Relaxed structures from a DFT study of O on Se's site beside a vacancy of Se across the layer in free-standing monolayer 2H-MoSe2

They can include metastable forms and reference structures, such as a clean host or a free molecule. Learned potentials proposed many of the starting structures, and made any amorphous part.

A slab (Mo36OSe70, charge +2), relaxed in HSE06:
107
Lattice="19.6876 0 0 -9.8438 17.05 0 0 0 19" pbc="T T F"
Se 3.25 1.92 7.841
Se 6.564 1.898 7.846
Se 13.125 1.898 7.846
Se 16.44 1.92 7.841
Se -1.646 4.694 7.841
Se 1.648 4.694 7.841
Se 8.209 4.737 7.848
Se 11.48 4.737 7.848
Se -3.284 7.575 7.846
Se 3.286 7.575 7.846
Se 6.567 7.581 7.848
Se 13.122 7.581 7.848
Se 8.203 10.414 7.848
Se 11.486 10.414 7.848
Se -6.565 13.258 7.846
Se 6.567 13.258 7.846
Se -8.241 16.117 7.841
Se 8.243 16.117 7.841
Se 9.845 1.895 7.856
Se 4.937 4.744 7.852
Se 14.752 4.744 7.852
Se 0.001 7.539 7.866
Se 9.845 7.577 7.852
Se -4.922 10.418 7.856
Se -1.64 10.41 7.859
Se 1.641 10.41 7.859
Se 4.924 10.418 7.856
Se 9.845 13.244 7.852
Se -3.288 13.265 7.859
Se 0.001 13.26 7.863
Se 3.29 13.265 7.859
Se -4.954 16.121 7.866
Se -1.648 16.107 7.859
Se 1.649 16.107 7.859
Se 4.956 16.121 7.866
Mo 3.217 0.037 9.505
Mo 6.549 0.015 9.506
Mo 9.845 0.003 9.507
Mo 13.14 0.015 9.506
Mo 16.472 0.037 9.505
Mo 1.646 2.843 9.492
Mo 4.917 2.839 9.495
Mo 8.198 2.846 9.504
Mo 11.491 2.846 9.504
Mo 14.772 2.839 9.495
Mo 18.044 2.843 9.492
Mo 0.001 5.608 9.505
Mo -3.276 5.678 9.495
Mo 3.278 5.678 9.495
Mo 6.573 5.688 9.501
Mo 9.845 5.682 9.503
Mo 13.116 5.688 9.501
Mo -1.646 8.504 9.506
Mo 1.648 8.504 9.506
Mo 4.924 8.517 9.504
Mo 8.203 8.525 9.503
Mo 11.486 8.525 9.503
Mo 14.765 8.517 9.504
Mo -3.283 11.364 9.508
Mo 0.001 11.357 9.509
Mo 3.285 11.364 9.508
Mo 6.571 11.369 9.504
Mo 9.845 11.355 9.501
Mo 13.118 11.369 9.504
Mo -8.204 14.213 9.495
Mo -4.942 14.212 9.506
Mo -1.648 14.212 9.509
Mo 1.649 14.212 9.509
Mo 4.944 14.212 9.506
Mo 8.205 14.214 9.495
Mo 9.845 17.045 9.493
O 0.001 1.894 9.974
Se 4.931 4.74 11.142
Se 14.758 4.74 11.142
Se 0.001 7.538 11.145
Se 9.845 13.251 11.142
Se -4.955 16.122 11.145
Se 4.957 16.122 11.145
Se 3.24 1.931 11.159
Se 6.556 1.904 11.159
Se 9.845 1.899 11.154
Se 13.133 1.904 11.159
Se 16.449 1.931 11.159
Se -1.651 4.681 11.159
Se 1.653 4.681 11.159
Se 8.207 4.738 11.158
Se 11.482 4.738 11.158
Se -3.286 7.566 11.159
Se 3.287 7.566 11.159
Se 6.567 7.578 11.158
Se 9.845 7.577 11.154
Se 13.122 7.578 11.158
Se -4.925 10.416 11.155
Se -1.642 10.407 11.157
Se 1.643 10.407 11.157
Se 4.927 10.416 11.155
Se 8.205 10.415 11.158
Se 11.484 10.415 11.158
Se -6.574 13.261 11.159
Se -3.292 13.265 11.157
Se 0.001 13.26 11.156
Se 3.294 13.265 11.157
Se 6.575 13.262 11.159
Se -8.256 16.119 11.159
Se -1.649 16.11 11.157
Se 1.651 16.11 11.157
Se 8.257 16.12 11.159

A slab (Mo36OSe70, charge +1, net moment 1 μB), relaxed in HSE06:
107
Lattice="19.6876 0 0 -9.8438 17.05 0 0 0 19" pbc="T T F"
Se 13.168 1.899 7.848
Se 4.897 4.723 7.843
Se 8.197 4.733 7.845
Se 11.493 4.729 7.845
Se 14.788 4.724 7.844
Se 6.556 7.57 7.845
Se 9.843 7.578 7.844
Se 13.136 7.574 7.845
Se 8.207 10.429 7.844
Se 11.484 10.426 7.845
Se 9.843 13.288 7.841
Se 3.163 1.9 7.858
Se 6.523 1.896 7.851
Se 9.842 1.898 7.851
Se 16.53 1.899 7.856
Se -1.583 4.628 7.858
Se 1.585 4.624 7.856
Se -3.264 7.538 7.85
Se -0.002 7.534 7.86
Se 3.267 7.54 7.853
Se -4.926 10.418 7.851
Se -1.638 10.406 7.855
Se 1.642 10.402 7.853
Se 4.923 10.418 7.853
Se -6.583 13.294 7.851
Se -3.293 13.264 7.854
Se -0.001 13.261 7.856
Se 3.296 13.268 7.852
Se 6.587 13.291 7.851
Se -4.959 16.124 7.855
Se -1.65 16.111 7.854
Se 1.653 16.107 7.854
Se 4.959 16.126 7.858
Se -8.268 16.202 7.858
Se 8.273 16.205 7.854
Mo 3.234 0.027 9.511
Mo 6.538 0.003 9.501
Mo 9.847 0.005 9.499
Mo 13.147 0.012 9.5
Mo 16.463 0.028 9.51
Mo -0.001 0.217 9.498
Mo -1.458 2.738 9.501
Mo 1.454 2.732 9.498
Mo 4.869 2.845 9.499
Mo 8.185 2.842 9.497
Mo 11.504 2.836 9.496
Mo 14.824 2.842 9.498
Mo -3.252 5.632 9.5
Mo 0.004 5.62 9.513
Mo 3.251 5.632 9.5
Mo 6.548 5.672 9.495
Mo 9.846 5.681 9.494
Mo 13.136 5.677 9.495
Mo -4.908 8.511 9.497
Mo -1.64 8.5 9.502
Mo 1.637 8.498 9.502
Mo 4.917 8.509 9.497
Mo 8.198 8.527 9.494
Mo 11.488 8.524 9.494
Mo -6.573 11.382 9.497
Mo -3.284 11.361 9.5
Mo 0.005 11.359 9.503
Mo 3.28 11.367 9.5
Mo 6.574 11.379 9.497
Mo 9.846 11.385 9.495
Mo -4.937 14.228 9.501
Mo -1.649 14.213 9.502
Mo 1.65 14.207 9.502
Mo 4.943 14.225 9.501
Mo 8.232 14.259 9.498
Mo 11.455 14.252 9.498
O -0.004 1.897 10.62
Se 6.526 1.9 11.146
Se 9.843 1.901 11.144
Se 13.164 1.904 11.147
Se 8.198 4.735 11.145
Se 11.492 4.731 11.145
Se 14.784 4.724 11.148
Se -3.271 7.539 11.149
Se 3.273 7.541 11.147
Se 6.559 7.569 11.146
Se 9.843 7.578 11.144
Se 13.133 7.573 11.145
Se -4.929 10.417 11.145
Se -1.64 10.407 11.149
Se 4.926 10.417 11.143
Se 8.208 10.427 11.146
Se 11.483 10.424 11.145
Se -6.586 13.29 11.145
Se -3.293 13.262 11.149
Se -0.001 13.262 11.149
Se 3.297 13.267 11.15
Se 6.591 13.286 11.145
Se 9.843 13.286 11.149
Se -1.648 16.112 11.148
Se 1.652 16.109 11.147
Se 4.952 16.123 11.149
Se 3.172 1.916 11.155
Se 16.518 1.914 11.156
Se -1.603 4.628 11.159
Se 1.603 4.623 11.159
Se 4.9 4.724 11.15
Se -0.002 7.542 11.151
Se 1.644 10.403 11.151
Se -4.952 16.12 11.155
Se -8.278 16.187 11.154
Se 8.281 16.19 11.156

A slab (Mo36OSe70), relaxed in HSE06:
107
Lattice="19.6876 0 0 -9.8438 17.05 0 0 0 19" pbc="T T F"
Se 4.901 4.723 7.845
Se 8.196 4.732 7.846
Se 11.493 4.732 7.846
Se 14.788 4.723 7.845
Se 6.556 7.572 7.846
Se 9.845 7.577 7.845
Se 13.133 7.572 7.846
Se 8.205 10.427 7.846
Se 11.485 10.427 7.846
Se 9.845 13.286 7.845
Se 3.161 1.9 7.859
Se 6.524 1.899 7.853
Se 9.844 1.897 7.853
Se 13.165 1.899 7.853
Se 16.528 1.9 7.859
Se -1.585 4.627 7.859
Se 1.586 4.627 7.858
Se -3.265 7.54 7.853
Se 0.001 7.535 7.858
Se 3.266 7.54 7.853
Se -4.924 10.417 7.853
Se -1.64 10.406 7.855
Se 1.642 10.406 7.855
Se 4.925 10.417 7.852
Se -6.586 13.292 7.853
Se -3.292 13.267 7.855
Se 0.001 13.26 7.856
Se 3.294 13.267 7.855
Se 6.587 13.292 7.852
Se -4.958 16.123 7.858
Se -1.651 16.109 7.855
Se 1.653 16.109 7.855
Se 4.959 16.123 7.858
Se -8.268 16.204 7.858
Se 8.27 16.204 7.858
Mo 3.23 0.029 9.51
Mo 6.54 0.008 9.501
Mo 9.845 0.003 9.499
Mo 13.149 0.008 9.501
Mo 16.459 0.029 9.51
Mo 0.001 0.214 9.498
Mo -1.455 2.733 9.5
Mo 1.455 2.735 9.5
Mo 4.865 2.842 9.499
Mo 8.187 2.841 9.496
Mo 11.502 2.841 9.496
Mo 14.824 2.842 9.499
Mo -3.253 5.632 9.499
Mo 0.001 5.622 9.51
Mo 3.254 5.632 9.499
Mo 6.55 5.675 9.495
Mo 9.845 5.68 9.494
Mo 13.139 5.675 9.495
Mo -4.912 8.509 9.496
Mo -1.636 8.5 9.501
Mo 1.637 8.5 9.501
Mo 4.914 8.509 9.496
Mo 8.202 8.526 9.494
Mo 11.488 8.526 9.494
Mo -6.57 11.381 9.496
Mo -3.283 11.364 9.499
Mo 0.001 11.359 9.501
Mo 3.285 11.364 9.499
Mo 6.572 11.381 9.496
Mo 9.845 11.381 9.495
Mo -4.94 14.223 9.501
Mo -1.646 14.211 9.501
Mo 1.648 14.211 9.501
Mo 4.942 14.223 9.5
Mo -8.232 14.257 9.498
Mo 8.234 14.257 9.498
O 0.001 1.893 10.62
Se 6.527 1.903 11.144
Se 9.845 1.899 11.142
Se 13.162 1.903 11.144
Se 4.903 4.724 11.147
Se 8.197 4.734 11.144
Se 11.492 4.734 11.144
Se 14.786 4.724 11.147
Se -3.27 7.541 11.144
Se 0.001 7.543 11.148
Se 3.272 7.541 11.144
Se 6.559 7.572 11.143
Se 9.845 7.577 11.142
Se 13.131 7.572 11.144
Se -4.926 10.416 11.142
Se -1.642 10.406 11.146
Se 1.644 10.406 11.146
Se 4.928 10.416 11.142
Se 8.206 10.425 11.143
Se 11.483 10.425 11.143
Se -6.588 13.287 11.144
Se -3.292 13.265 11.146
Se 0.001 13.26 11.147
Se 3.294 13.265 11.146
Se 6.589 13.287 11.144
Se 9.845 13.283 11.147
Se -4.951 16.119 11.149
Se -1.65 16.11 11.146
Se 1.651 16.11 11.146
Se 4.952 16.119 11.148
Se 3.17 1.915 11.155
Se 16.518 1.915 11.155
Se -1.603 4.628 11.155
Se 1.604 4.628 11.155
Se -8.277 16.188 11.155
Se 8.279 16.189 11.154

A slab (Mo36OSe70, charge -1, net moment 1 μB), relaxed in HSE06:
107
Lattice="19.6876 0 0 -9.8438 17.05 0 0 0 19" pbc="T T F"
Se 3.188 1.89 7.842
Se 6.53 1.897 7.846
Se 9.845 1.894 7.843
Se 13.16 1.897 7.847
Se 16.503 1.893 7.847
Se 4.901 4.719 7.844
Se 8.197 4.73 7.839
Se 11.493 4.73 7.839
Se 14.789 4.718 7.846
Se -3.266 7.534 7.843
Se 0.001 7.532 7.841
Se 3.267 7.534 7.842
Se 6.556 7.569 7.835
Se 9.845 7.576 7.834
Se 13.133 7.569 7.836
Se -4.923 10.416 7.836
Se -1.64 10.402 7.835
Se 1.642 10.403 7.835
Se 4.925 10.416 7.835
Se 8.204 10.429 7.83
Se 11.485 10.429 7.83
Se -6.584 13.297 7.836
Se -3.288 13.264 7.836
Se 0.001 13.258 7.837
Se 3.29 13.264 7.836
Se 6.586 13.296 7.836
Se 9.844 13.295 7.826
Se -4.946 16.119 7.844
Se -1.648 16.107 7.841
Se 1.65 16.107 7.841
Se 4.948 16.119 7.845
Se -8.26 16.218 7.839
Se 8.263 16.216 7.841
Se -1.6 4.605 7.872
Se 1.602 4.603 7.871
Mo 3.252 0.022 9.498
Mo 6.549 0.002 9.49
Mo 9.845 -0.002 9.488
Mo 13.141 0.002 9.49
Mo 16.438 0.021 9.498
Mo 0.003 0.237 9.472
Mo -1.522 2.714 9.533
Mo 1.524 2.707 9.527
Mo 4.88 2.836 9.496
Mo 8.192 2.838 9.488
Mo 11.497 2.838 9.489
Mo 14.809 2.836 9.499
Mo 0.001 5.632 9.495
Mo 3.261 5.635 9.498
Mo 16.428 5.636 9.499
Mo 6.554 5.674 9.487
Mo 9.845 5.68 9.484
Mo 13.135 5.675 9.488
Mo -4.912 8.512 9.482
Mo -1.634 8.502 9.484
Mo 1.636 8.502 9.484
Mo 4.914 8.512 9.482
Mo 8.202 8.528 9.479
Mo 11.487 8.528 9.48
Mo -6.569 11.384 9.478
Mo -3.281 11.363 9.48
Mo 0.001 11.357 9.481
Mo 3.283 11.363 9.48
Mo 6.57 11.383 9.478
Mo 9.845 11.386 9.476
Mo -4.932 14.22 9.484
Mo -1.643 14.207 9.484
Mo 1.645 14.207 9.484
Mo 4.934 14.22 9.484
Mo -8.232 14.261 9.48
Mo 8.233 14.261 9.481
O 0.002 1.911 10.602
Se 6.539 1.895 11.137
Se 9.844 1.893 11.134
Se 13.149 1.895 11.139
Se 4.908 4.724 11.141
Se 8.2 4.733 11.134
Se 11.489 4.733 11.135
Se 14.781 4.725 11.143
Se -3.269 7.549 11.132
Se 0.001 7.544 11.132
Se 3.271 7.548 11.132
Se 6.559 7.576 11.129
Se 9.845 7.581 11.128
Se 13.13 7.577 11.13
Se -4.926 10.42 11.124
Se -1.64 10.406 11.127
Se 1.642 10.406 11.127
Se 4.927 10.419 11.124
Se 8.206 10.432 11.124
Se 11.483 10.432 11.124
Se -6.588 13.291 11.124
Se -3.289 13.26 11.129
Se 0.001 13.255 11.129
Se 3.291 13.26 11.129
Se 6.589 13.29 11.124
Se 9.845 13.29 11.126
Se -4.94 16.109 11.137
Se -1.645 16.102 11.134
Se 1.647 16.102 11.134
Se 4.943 16.109 11.138
Se -8.272 16.193 11.133
Se 8.274 16.193 11.133
Se 3.214 1.898 11.171
Se 16.474 1.896 11.174
Se -1.601 4.661 11.163
Se 1.603 4.657 11.16

A slab (Mo36OSe70, charge -2), relaxed in HSE06:
107
Lattice="19.6876 0 0 -9.8438 17.05 0 0 0 19" pbc="T T F"
Se 3.211 1.873 7.814
Se 6.534 1.894 7.838
Se 9.844 1.893 7.833
Se 13.154 1.896 7.84
Se 16.483 1.887 7.827
Se 4.899 4.718 7.834
Se 8.196 4.731 7.826
Se 11.491 4.732 7.828
Se 14.785 4.72 7.841
Se -3.264 7.525 7.833
Se -0.002 7.512 7.829
Se 3.262 7.525 7.827
Se 6.554 7.573 7.82
Se 9.844 7.584 7.819
Se 13.132 7.574 7.824
Se -4.922 10.418 7.822
Se -1.639 10.394 7.822
Se 1.638 10.395 7.82
Se 4.921 10.419 7.819
Se 8.203 10.444 7.813
Se 11.484 10.443 7.814
Se -6.579 13.309 7.824
Se -3.283 13.261 7.824
Se 0 13.254 7.824
Se 3.284 13.263 7.822
Se 6.581 13.312 7.822
Se 9.843 13.327 7.812
Se -4.933 16.118 7.836
Se -1.645 16.104 7.832
Se 1.646 16.105 7.831
Se 4.937 16.123 7.836
Se -8.237 16.247 7.822
Se 8.256 16.257 7.838
Se -1.612 4.559 7.89
Se 1.604 4.557 7.886
Mo 0.028 0.313 9.432
Mo 3.29 0.034 9.497
Mo 16.399 0.042 9.499
Mo 1.559 2.633 9.533
Mo 4.888 2.836 9.488
Mo 8.195 2.839 9.477
Mo 11.491 2.84 9.479
Mo 14.796 2.839 9.495
Mo -0.004 5.616 9.484
Mo 3.264 5.63 9.49
Mo 16.42 5.632 9.497
Mo 6.555 5.678 9.473
Mo 9.842 5.686 9.47
Mo 13.13 5.679 9.478
Mo -4.911 8.514 9.469
Mo -1.633 8.494 9.471
Mo 1.632 8.493 9.468
Mo 4.909 8.513 9.464
Mo 8.2 8.539 9.461
Mo 11.485 8.539 9.463
Mo -6.566 11.392 9.461
Mo -3.278 11.359 9.467
Mo 0 11.351 9.467
Mo 3.278 11.36 9.464
Mo 6.566 11.393 9.459
Mo 9.844 11.405 9.455
Mo -4.921 14.22 9.474
Mo -1.64 14.202 9.474
Mo 1.64 14.203 9.473
Mo 4.923 14.222 9.473
Mo -8.223 14.28 9.467
Mo 8.225 14.281 9.468
Mo -3.286 17.047 9.483
Mo 0 17.046 9.479
Mo 3.287 17.048 9.484
Mo 18.125 2.656 9.556
O -0.001 1.924 10.623
Se 6.547 1.896 11.128
Se 9.842 1.894 11.123
Se 13.137 1.895 11.131
Se 1.602 4.64 11.142
Se 4.911 4.727 11.13
Se 8.199 4.739 11.12
Se 11.484 4.739 11.122
Se 14.772 4.73 11.138
Se -3.271 7.549 11.122
Se 0.001 7.527 11.118
Se 3.269 7.546 11.117
Se 6.558 7.584 11.11
Se 9.842 7.592 11.109
Se 13.126 7.585 11.114
Se -4.927 10.422 11.108
Se -1.639 10.398 11.113
Se 1.64 10.397 11.11
Se 4.926 10.421 11.105
Se 8.206 10.447 11.102
Se 11.479 10.447 11.104
Se 0.001 13.247 11.117
Se -6.587 13.301 11.109
Se -3.283 13.253 11.118
Se 3.285 13.254 11.116
Se 6.586 13.302 11.108
Se 9.843 13.314 11.105
Se -4.925 16.103 11.137
Se -1.641 16.096 11.126
Se 1.642 16.096 11.126
Se 4.928 16.104 11.137
Se -8.267 16.206 11.114
Se 8.273 16.212 11.109
Se 3.247 1.895 11.179
Se 16.433 1.892 11.188
Se -1.604 4.652 11.154

A slab (Mo36OSe70, charge -2, net moment 2 μB), relaxed in HSE06:
107
Lattice="19.6876 0 0 -9.8438 17.05 0 0 0 19" pbc="T T F"
Se 6.522 1.897 7.844
Se 9.844 1.895 7.838
Se 13.166 1.897 7.844
Se 4.892 4.718 7.846
Se 8.193 4.731 7.838
Se 11.495 4.731 7.838
Se 14.796 4.718 7.846
Se -3.263 7.54 7.844
Se 0 7.548 7.843
Se 3.264 7.54 7.844
Se 6.553 7.571 7.838
Se 9.844 7.577 7.837
Se 13.135 7.571 7.838
Se -4.923 10.418 7.838
Se -1.64 10.41 7.835
Se 1.641 10.41 7.835
Se 4.924 10.418 7.838
Se 8.204 10.43 7.838
Se 11.484 10.43 7.838
Se -6.585 13.295 7.844
Se -3.289 13.265 7.835
Se 0 13.261 7.832
Se 3.29 13.265 7.835
Se 6.586 13.294 7.844
Se 9.844 13.295 7.846
Se -4.947 16.117 7.843
Se -1.648 16.107 7.834
Se 1.649 16.107 7.834
Se 4.947 16.117 7.842
Se 3.161 1.902 7.861
Se 16.527 1.902 7.861
Se -1.588 4.627 7.861
Se 1.588 4.627 7.861
Se -8.27 16.202 7.861
Se 8.271 16.202 7.861
Mo 3.259 0.012 9.499
Mo 6.551 -0.001 9.486
Mo 13.137 -0.001 9.486
Mo 16.429 0.012 9.499
Mo 0 0.17 9.532
Mo -1.493 2.756 9.532
Mo 1.494 2.756 9.532
Mo 4.875 2.838 9.498
Mo 8.19 2.837 9.484
Mo 11.499 2.837 9.484
Mo 14.814 2.838 9.498
Mo -3.255 5.643 9.498
Mo 3.255 5.643 9.498
Mo 0 5.657 9.499
Mo 6.549 5.675 9.487
Mo 9.844 5.679 9.483
Mo 13.139 5.675 9.487
Mo -4.911 8.515 9.484
Mo -1.634 8.515 9.486
Mo 1.634 8.515 9.486
Mo 4.911 8.515 9.484
Mo 8.2 8.526 9.483
Mo 11.488 8.526 9.483
Mo -6.565 11.38 9.484
Mo -3.28 11.367 9.481
Mo 0 11.364 9.48
Mo 3.28 11.367 9.481
Mo 6.566 11.38 9.484
Mo 9.844 11.382 9.487
Mo -4.927 14.219 9.486
Mo -1.642 14.209 9.48
Mo 1.643 14.209 9.48
Mo 4.927 14.218 9.486
Mo -8.224 14.25 9.498
Mo 8.225 14.25 9.498
Mo 0 17.048 9.481
O 0 1.894 10.608
Se 6.535 1.893 11.133
Se 9.844 1.893 11.126
Se 13.153 1.894 11.132
Se 4.902 4.724 11.14
Se 8.197 4.73 11.13
Se 11.492 4.73 11.13
Se 14.786 4.724 11.14
Se -3.267 7.554 11.133
Se 0 7.562 11.137
Se 3.268 7.554 11.133
Se 6.555 7.574 11.13
Se 9.844 7.577 11.128
Se 13.133 7.574 11.13
Se -4.921 10.419 11.126
Se -1.64 10.415 11.129
Se 1.64 10.415 11.129
Se 4.921 10.419 11.127
Se 8.202 10.427 11.13
Se 11.486 10.427 11.13
Se -6.576 13.284 11.133
Se -3.284 13.263 11.129
Se 0 13.261 11.127
Se 3.285 13.263 11.129
Se 6.576 13.284 11.133
Se 9.844 13.284 11.14
Se -4.935 16.11 11.137
Se -1.644 16.104 11.129
Se 1.645 16.104 11.128
Se 4.935 16.11 11.137
Se 3.21 1.889 11.167
Se 16.478 1.889 11.167
Se -1.6 4.676 11.167
Se 1.6 4.676 11.168
Se -8.234 16.167 11.167
Se 8.235 16.167 11.167

A slab (Mo36OSe70, charge +2), relaxed in rev-vdW-DF2:
107
Lattice="19.8217 0 0 -9.9108 17.1661 0 0 0 19" pbc="T T F"
Se 3.262 1.93 7.822
Se 6.605 1.912 7.821
Se 9.911 1.91 7.83
Se 13.217 1.912 7.822
Se 16.56 1.93 7.822
Se -1.651 4.722 7.821
Se 1.651 4.721 7.821
Se 4.966 4.774 7.824
Se 8.263 4.77 7.821
Se 11.559 4.77 7.821
Se 14.856 4.774 7.825
Se -3.307 7.625 7.82
Se 0 7.591 7.838
Se 3.307 7.625 7.82
Se 6.611 7.632 7.82
Se 9.911 7.629 7.824
Se 13.211 7.632 7.821
Se -4.958 10.489 7.829
Se -1.652 10.481 7.833
Se 1.652 10.481 7.833
Se 4.958 10.489 7.829
Se 8.258 10.487 7.821
Se 11.563 10.486 7.821
Se 9.911 13.34 7.826
Se -6.613 13.351 7.822
Se -3.313 13.356 7.834
Se 0 13.352 7.837
Se 3.313 13.356 7.834
Se 6.613 13.351 7.822
Se -8.3 16.237 7.824
Se -4.989 16.232 7.84
Se -1.66 16.218 7.834
Se 1.66 16.218 7.834
Se 4.989 16.232 7.84
Se 8.3 16.237 7.824
Mo 0 0.014 9.498
Mo 3.246 0.034 9.508
Mo 6.591 0.016 9.503
Mo 9.911 0.005 9.504
Mo 13.231 0.016 9.503
Mo 16.577 0.034 9.508
Mo -1.639 2.854 9.494
Mo 1.639 2.854 9.495
Mo 4.946 2.859 9.491
Mo 8.253 2.867 9.5
Mo 11.569 2.867 9.5
Mo 14.877 2.859 9.492
Mo -3.297 5.715 9.491
Mo 0 5.655 9.506
Mo 3.297 5.714 9.49
Mo 6.615 5.726 9.496
Mo 9.911 5.722 9.498
Mo 13.207 5.726 9.497
Mo -1.658 8.561 9.502
Mo 1.658 8.561 9.501
Mo 4.957 8.575 9.499
Mo 8.259 8.583 9.498
Mo 11.563 8.583 9.498
Mo 14.864 8.575 9.499
Mo -3.308 11.442 9.504
Mo 0 11.435 9.506
Mo 3.308 11.442 9.504
Mo 6.615 11.446 9.5
Mo 9.911 11.435 9.497
Mo 13.206 11.446 9.5
Mo -8.262 14.314 9.493
Mo -4.977 14.311 9.503
Mo -1.66 14.31 9.506
Mo 1.66 14.31 9.506
Mo 4.978 14.311 9.503
Mo 8.262 14.314 9.493
O 0 1.908 10.066
Se 3.26 1.94 11.179
Se 6.599 1.919 11.178
Se 9.911 1.914 11.174
Se 13.223 1.919 11.178
Se 16.562 1.94 11.179
Se -1.657 4.715 11.178
Se 1.658 4.715 11.178
Se 4.96 4.772 11.161
Se 8.261 4.772 11.175
Se 11.56 4.772 11.176
Se 14.861 4.771 11.162
Se -3.309 7.617 11.177
Se 0 7.595 11.167
Se 3.309 7.617 11.177
Se 6.611 7.63 11.175
Se 9.911 7.629 11.172
Se 13.21 7.629 11.175
Se -4.961 10.487 11.173
Se -1.655 10.478 11.175
Se 1.655 10.477 11.175
Se 4.961 10.487 11.173
Se 8.261 10.486 11.175
Se 11.561 10.486 11.176
Se 9.911 13.345 11.163
Se -6.62 13.353 11.178
Se -3.316 13.355 11.175
Se 0 13.351 11.175
Se 3.316 13.355 11.176
Se 6.621 13.353 11.178
Se -8.308 16.234 11.18
Se -4.984 16.229 11.169
Se -1.661 16.221 11.176
Se 1.661 16.221 11.176
Se 4.985 16.23 11.169
Se 8.308 16.234 11.18

A slab (Mo36OSe70, charge +1, net moment 1 μB), relaxed in rev-vdW-DF2:
107
Lattice="19.8217 0 0 -9.9108 17.1661 0 0 0 19" pbc="T T F"
Se 3.216 1.922 7.832
Se 6.583 1.912 7.824
Se 9.911 1.91 7.828
Se 13.239 1.912 7.826
Se 16.605 1.922 7.834
Se -1.622 4.685 7.834
Se 1.621 4.686 7.832
Se 4.947 4.763 7.821
Se 8.256 4.766 7.82
Se 11.566 4.766 7.821
Se 14.875 4.762 7.823
Se -3.296 7.605 7.825
Se -0.001 7.586 7.836
Se 3.296 7.605 7.823
Se 6.604 7.627 7.819
Se 9.911 7.629 7.82
Se 13.217 7.626 7.821
Se -4.959 10.488 7.827
Se -1.653 10.477 7.83
Se 1.652 10.478 7.83
Se 4.958 10.488 7.827
Se 8.259 10.493 7.82
Se 11.562 10.493 7.82
Se -6.624 13.369 7.824
Se -3.315 13.357 7.83
Se 0 13.351 7.832
Se 3.315 13.357 7.831
Se 6.623 13.369 7.825
Se 9.91 13.36 7.822
Se -4.993 16.233 7.835
Se -1.663 16.219 7.83
Se 1.662 16.219 7.831
Se 4.992 16.234 7.838
Se -8.316 16.279 7.833
Se 8.314 16.278 7.834
Mo 3.249 0.031 9.51
Mo 6.586 0.012 9.499
Mo 9.91 0.004 9.499
Mo 13.234 0.011 9.501
Mo 16.572 0.031 9.512
Mo 0 0.122 9.505
Mo -1.545 2.799 9.506
Mo 1.544 2.799 9.504
Mo 4.918 2.86 9.494
Mo 8.246 2.863 9.495
Mo 11.575 2.863 9.496
Mo 14.904 2.859 9.496
Mo -3.285 5.69 9.496
Mo 0 5.659 9.51
Mo 3.284 5.69 9.494
Mo 6.602 5.719 9.493
Mo 9.911 5.72 9.494
Mo 13.219 5.718 9.495
Mo -1.652 8.559 9.499
Mo 1.652 8.559 9.499
Mo 4.951 8.571 9.495
Mo 8.258 8.583 9.493
Mo 11.563 8.583 9.494
Mo 14.87 8.571 9.496
Mo -3.308 11.441 9.498
Mo 0 11.435 9.5
Mo 3.307 11.441 9.498
Mo 9.911 11.448 9.494
Mo 6.615 11.453 9.495
Mo 13.206 11.453 9.495
Mo -8.277 14.336 9.495
Mo -4.977 14.316 9.499
Mo -1.659 14.309 9.5
Mo 1.659 14.309 9.501
Mo 4.976 14.316 9.5
Mo 8.276 14.336 9.496
O 0 1.907 10.434
Se 3.228 1.931 11.178
Se 6.584 1.916 11.169
Se 9.91 1.913 11.166
Se 13.237 1.916 11.171
Se 16.593 1.931 11.181
Se -1.635 4.691 11.179
Se 1.635 4.691 11.178
Se 4.947 4.763 11.164
Se 8.256 4.769 11.167
Se 11.565 4.769 11.169
Se 14.874 4.763 11.166
Se -3.301 7.605 11.17
Se 0 7.598 11.169
Se 3.3 7.605 11.169
Se 6.606 7.626 11.167
Se 9.91 7.629 11.166
Se 13.215 7.626 11.168
Se -4.961 10.487 11.166
Se -1.655 10.478 11.169
Se 1.654 10.477 11.168
Se 4.96 10.486 11.165
Se 8.26 10.491 11.168
Se 11.561 10.491 11.168
Se -6.627 13.365 11.17
Se -3.316 13.355 11.168
Se -0.001 13.351 11.169
Se 3.315 13.354 11.169
Se 6.626 13.365 11.171
Se 9.911 13.359 11.166
Se -4.983 16.227 11.169
Se -1.662 16.22 11.169
Se 1.66 16.22 11.17
Se 4.982 16.227 11.171
Se -8.317 16.264 11.179
Se 8.317 16.264 11.179
